Relaxed structures: Imma BaAg2(112) on Im-3m Cs(110)

2 cells of BaAg2(112) on 4 of Cs(110), with [11-1] along [001]; the film is strained by −1.7% and −2.1% in the plane and +1.8% along its normal. The learned potential PET-MAD placed the film on the substrate, for up to three pairs of terminations. DFT then relaxed up to 6 Å on each side of the interface, with the rest of the substrate held and the rest of the film rigid, and the same atoms of each slab alone.

The interface (32 Ag, 16 Ba and 12 Cs atoms), relaxed in r2SCAN+rVV10:
60
Lattice="3.5568 5.0301 0 -14.2272 10.0602 0 0 0 35.84" pbc="T T F"
Cs -7.112 5.029 7.006
Cs -1.777 5.029 7.006
Cs -14.226 10.059 7.006
Cs -8.891 10.059 7.006
Cs -3.557 2.515 11.356
Cs 1.778 2.515 11.356
Cs -10.67 7.545 11.356
Cs -5.335 7.545 11.356
Cs -8.41 10.801 15.647
Cs -2.828 3.791 15.886
Cs -4.088 7.988 16.131
Cs -13.138 10.282 16.131
Ag -5.718 4.716 18.537
Ag -11.091 12.265 18.46
Ba 1.255 4.961 18.789
Ag -1.619 7.01 18.812
Ba -7.61 7.471 18.805
Ag -10.526 9.551 18.825
Ag 0.317 1.917 19.491
Ag -4.997 9.47 19.522
Ba -2.55 3.953 19.844
Ba -7.888 11.517 19.776
Ag -4.335 6.776 19.869
Ag -9.701 14.313 19.881
Ag -0.538 6.32 21.406
Ag -9.421 8.839 21.39
Ba -2.456 9.073 21.749
Ba -11.345 11.585 21.706
Ag 0.065 3.593 21.852
Ag -5.296 11.149 21.86
Ag -3.314 5.976 22.524
Ag -8.645 13.527 22.52
Ba 2.74 5.525 22.709
Ba -6.154 8.034 22.705
Ag -8.062 10.78 23.037
Ag -2.729 3.231 23.055
Ag 1.146 2.832 24.4
Ag -4.189 10.377 24.4
Ba -0.748 5.568 24.705
Ba -9.639 8.083 24.705
Ag -3.618 7.65 24.903
Ag -12.51 10.165 24.903
Ag -1.616 2.45 25.564
Ag -6.951 9.995 25.564
Ba -4.478 4.546 25.666
Ba -9.813 12.091 25.666
Ag 2.486 4.781 26.031
Ag -6.405 7.296 26.031
Ag -2.48 6.858 27.465
Ag -11.372 9.373 27.465
Ba 0.976 2.078 27.714
Ba -4.359 9.623 27.714
Ag -1.94 4.136 27.823
Ag -7.275 11.681 27.823
Ag -5.185 6.511 28.436
Ag -10.52 14.056 28.436
Ba 0.67 6.062 28.694
Ba -8.222 8.577 28.694
Ag -4.627 3.858 28.834
Ag -9.962 11.403 28.834

The strained slab of Imma BaAg2(112) alone (32 Ag and 16 Ba atoms), relaxed in r2SCAN+rVV10:
48
Lattice="3.5568 5.0301 0 -14.2272 10.0602 0 0 0 24" pbc="T T F"
Ag -5.872 4.704 6.869
Ag -11.207 12.249 6.868
Ba 1.332 5.023 6.962
Ba -7.56 7.538 6.963
Ag -1.712 7.096 7.268
Ag -10.604 9.611 7.268
Ag 0.349 1.943 7.886
Ag -4.986 9.489 7.887
Ba -2.566 3.998 7.998
Ba -7.901 11.543 7.997
Ag -4.444 6.753 8.233
Ag -9.78 14.298 8.233
Ag -0.493 6.325 9.674
Ag -9.386 8.84 9.674
Ba -2.438 9.063 10.035
Ba -11.33 11.578 10.035
Ag 0.045 3.629 10.149
Ag -5.291 11.174 10.149
Ag -3.304 5.968 10.802
Ag -8.639 13.513 10.802
Ba 2.725 5.536 11
Ba -6.167 8.05 11.001
Ag -2.703 3.243 11.295
Ag -8.039 10.788 11.295
Ag 1.146 2.832 12.689
Ag -4.189 10.377 12.689
Ba -0.748 5.568 12.994
Ba -9.639 8.083 12.994
Ag -3.618 7.65 13.191
Ag -12.51 10.165 13.191
Ag -1.616 2.45 13.852
Ag -6.951 9.995 13.852
Ba -4.478 4.546 13.955
Ba -9.813 12.091 13.955
Ag 2.486 4.781 14.32
Ag -6.405 7.296 14.32
Ag -2.48 6.858 15.754
Ag -11.372 9.373 15.754
Ba 0.976 2.078 16.003
Ba -4.359 9.623 16.003
Ag -1.94 4.136 16.111
Ag -7.275 11.681 16.111
Ag -5.185 6.511 16.725
Ag -10.52 14.056 16.725
Ba 0.67 6.062 16.982
Ba -8.222 8.577 16.982
Ag -4.627 3.858 17.122
Ag -9.962 11.403 17.122

The interface (32 Ag, 16 Ba and 12 Cs atoms), relaxed in r2SCAN+rVV10:
60
Lattice="3.5568 5.0301 0 -14.2272 10.0602 0 0 0 35.84" pbc="T T F"
Cs -7.112 5.029 6.777
Cs -1.777 5.029 6.777
Cs -14.226 10.059 6.777
Cs -8.891 10.059 6.777
Cs -3.557 2.515 11.126
Cs 1.778 2.515 11.126
Cs -10.67 7.545 11.126
Cs -5.335 7.545 11.126
Cs 0.39 1.381 15.475
Cs -4.737 9.225 15.546
Cs -0.763 5.836 16.349
Cs -9.632 8.436 16.358
Ag -1.942 2.868 18.114
Ba -4.565 5.078 18.135
Ag -7.241 10.447 18.111
Ba -9.922 12.6 18.134
Ag 2.247 5.201 18.434
Ag -6.619 7.735 18.398
Ag -2.641 7.415 19.676
Ag -11.548 9.919 19.682
Ba 0.721 2.538 20.083
Ba -4.6 10.095 20.097
Ag -2.142 4.684 20.274
Ag -7.483 12.232 20.28
Ag -5.459 6.999 20.888
Ag -10.798 14.531 20.897
Ba 0.51 6.574 21.036
Ba -8.377 9.089 21.024
Ag -4.9 4.283 21.387
Ag -10.24 11.818 21.388
Ag -1.039 3.861 22.768
Ag -6.375 11.408 22.768
Ba -2.943 6.603 23.072
Ba -11.834 9.116 23.074
Ag -0.472 1.133 23.231
Ag -5.809 8.68 23.232
Ag -3.813 3.495 23.92
Ag -9.148 11.04 23.92
Ba -6.664 5.579 24.057
Ba -11.999 13.124 24.057
Ag 0.322 5.808 24.38
Ag -8.57 8.323 24.38
Ag -4.701 7.889 25.765
Ag -13.593 10.404 25.765
Ba -1.226 3.109 26.104
Ba -6.561 10.654 26.104
Ag -4.143 5.186 26.259
Ag -9.478 12.731 26.259
Ag 1.461 4.99 26.842
Ag -7.431 7.505 26.842
Ba -1.421 7.087 27.063
Ba -10.313 9.602 27.063
Ag -3.358 9.813 27.339
Ag -12.25 12.328 27.339
Ag -3.009 4.377 28.705
Ag -8.344 11.922 28.705
Ag -2.268 1.745 28.994
Ba -5.035 7.093 29.048
Ag -7.604 9.29 28.994
Ba -10.37 14.638 29.048

The strained slab of Imma BaAg2(112) alone (32 Ag and 16 Ba atoms), relaxed in r2SCAN+rVV10:
48
Lattice="3.5568 5.0301 0 -14.2272 10.0602 0 0 0 24" pbc="T T F"
Ba -4.492 5.105 6.517
Ba -9.826 12.649 6.518
Ag -1.985 2.87 6.595
Ag -7.312 10.421 6.595
Ag 2.307 5.274 6.88
Ag -6.582 7.793 6.88
Ag -2.643 7.407 8.235
Ag -11.536 9.923 8.235
Ba 0.718 2.561 8.489
Ba -4.615 10.107 8.493
Ag -2.159 4.676 8.745
Ag -7.494 12.222 8.747
Ag -5.438 6.999 9.31
Ag -10.775 14.543 9.31
Ba 0.511 6.561 9.45
Ba -8.381 9.078 9.447
Ag -4.874 4.305 9.822
Ag -10.21 11.85 9.823
Ag -1.005 3.855 11.195
Ag -6.34 11.4 11.196
Ba -2.921 6.604 11.53
Ba -11.813 9.119 11.53
Ag -0.441 1.135 11.644
Ag -5.777 8.681 11.644
Ag -3.788 3.5 12.355
Ag -9.123 11.045 12.355
Ba -6.639 5.585 12.492
Ba -11.974 13.13 12.492
Ag 0.347 5.814 12.815
Ag -8.545 8.329 12.815
Ag -4.676 7.895 14.2
Ag -13.568 10.41 14.2
Ba -1.201 3.115 14.539
Ba -6.536 10.66 14.539
Ag -4.118 5.191 14.693
Ag -9.453 12.736 14.693
Ag 1.486 4.996 15.277
Ag -7.406 7.511 15.277
Ba -1.396 7.093 15.498
Ba -10.288 9.608 15.498
Ag -3.333 9.819 15.774
Ag -12.225 12.334 15.774
Ag -2.984 4.383 17.14
Ag -8.319 11.928 17.14
Ag -2.243 1.751 17.428
Ag -7.579 9.296 17.428
Ba -5.01 7.099 17.483
Ba -10.345 14.644 17.483

The interface (32 Ag, 16 Ba and 12 Cs atoms), relaxed in r2SCAN+rVV10:
60
Lattice="3.5568 5.0301 0 -14.2272 10.0602 0 0 0 38.4" pbc="T T F"
Cs -7.112 5.029 7.476
Cs -1.777 5.029 7.476
Cs -14.226 10.059 7.476
Cs -8.891 10.059 7.476
Cs -3.557 2.515 11.826
Cs 1.778 2.515 11.826
Cs -10.67 7.545 11.826
Cs -5.335 7.545 11.826
Cs -1.887 6.429 16.137
Cs -10.178 9.867 16.192
Cs -6.571 6.411 16.947
Cs 2.602 4.295 17.048
Ba -1.524 3.137 19.443
Ba -6.819 10.696 19.439
Ag -4.363 5.265 19.507
Ag -9.708 12.724 19.513
Ag -7.984 7.739 20.23
Ag 0.868 5.193 20.264
Ba -1.8 7.301 20.426
Ag 1.79 2.563 20.52
Ba -10.698 9.761 20.458
Ag -7.083 5.132 20.61
Ag -3.286 4.612 22.051
Ag -8.634 12.14 22.066
Ba -5.23 7.38 22.278
Ba -10.584 14.915 22.259
Ag 0.814 6.918 22.528
Ag -8.055 9.43 22.524
Ag -2.513 9.295 23.182
Ag -11.418 11.807 23.158
Ba -0.041 3.792 23.373
Ba -8.93 6.321 23.384
Ag -1.939 6.556 23.676
Ag -10.841 9.064 23.684
Ag 1.933 6.147 25.052
Ag -6.959 8.662 25.052
Ba -3.505 3.864 25.36
Ba -8.84 11.409 25.36
Ag -6.386 5.947 25.543
Ag -11.721 13.492 25.543
Ag -0.807 5.773 26.201
Ag -9.699 8.288 26.201
Ba -3.696 7.871 26.279
Ba -12.588 10.386 26.279
Ag -0.294 3.075 26.697
Ag -5.629 10.62 26.697
Ag -5.209 5.157 28.094
Ag -10.544 12.702 28.094
Ba 1.766 5.407 28.45
Ag -1.172 7.451 28.426
Ba -7.126 7.922 28.45
Ag -10.064 9.966 28.426
Ag 1.003 2.249 29.034
Ag -4.332 9.794 29.034
Ba -2.083 4.287 29.469
Ag -3.79 7.146 29.481
Ag -12.682 9.661 29.481
Ba -7.419 11.832 29.469
Ag -0.263 6.728 30.923
Ag -9.155 9.243 30.923

The strained slab of Imma BaAg2(112) alone (32 Ag and 16 Ba atoms), relaxed in r2SCAN+rVV10:
48
Lattice="3.5568 5.0301 0 -14.2272 10.0602 0 0 0 25.6" pbc="T T F"
Ba -1.425 3.062 6.994
Ba -6.761 10.607 6.994
Ag -4.482 5.362 7.239
Ag -9.817 12.906 7.238
Ag 0.889 5.189 7.975
Ba -1.795 7.294 7.975
Ag -8.003 7.704 7.975
Ba -10.688 9.809 7.974
Ag 1.761 2.586 8.312
Ag -7.131 5.101 8.312
Ag -3.229 4.607 9.639
Ag -8.565 12.152 9.639
Ba -5.215 7.365 9.954
Ba -10.551 14.911 9.953
Ag 0.823 6.942 10.161
Ag -8.07 9.457 10.161
Ag -2.494 9.268 10.817
Ag -11.386 11.783 10.817
Ba -0.058 3.815 11.023
Ba -8.95 6.329 11.023
Ag -1.925 6.554 11.281
Ag -10.818 9.069 11.281
Ag 1.933 6.147 12.69
Ag -6.959 8.662 12.69
Ba -3.505 3.864 12.997
Ba -8.84 11.409 12.997
Ag -6.386 5.947 13.181
Ag -11.721 13.492 13.181
Ag -0.807 5.773 13.838
Ag -9.699 8.288 13.838
Ba -3.696 7.871 13.917
Ba -12.588 10.386 13.917
Ag -0.294 3.075 14.335
Ag -5.629 10.62 14.335
Ag -5.209 5.157 15.732
Ag -10.544 12.702 15.732
Ba 1.766 5.407 16.087
Ag -1.172 7.451 16.063
Ba -7.126 7.922 16.087
Ag -10.064 9.966 16.063
Ag 1.003 2.249 16.672
Ag -4.332 9.794 16.672
Ba -2.083 4.287 17.107
Ag -3.79 7.146 17.119
Ag -12.682 9.661 17.119
Ba -7.419 11.832 17.107
Ag -0.263 6.728 18.561
Ag -9.155 9.243 18.561
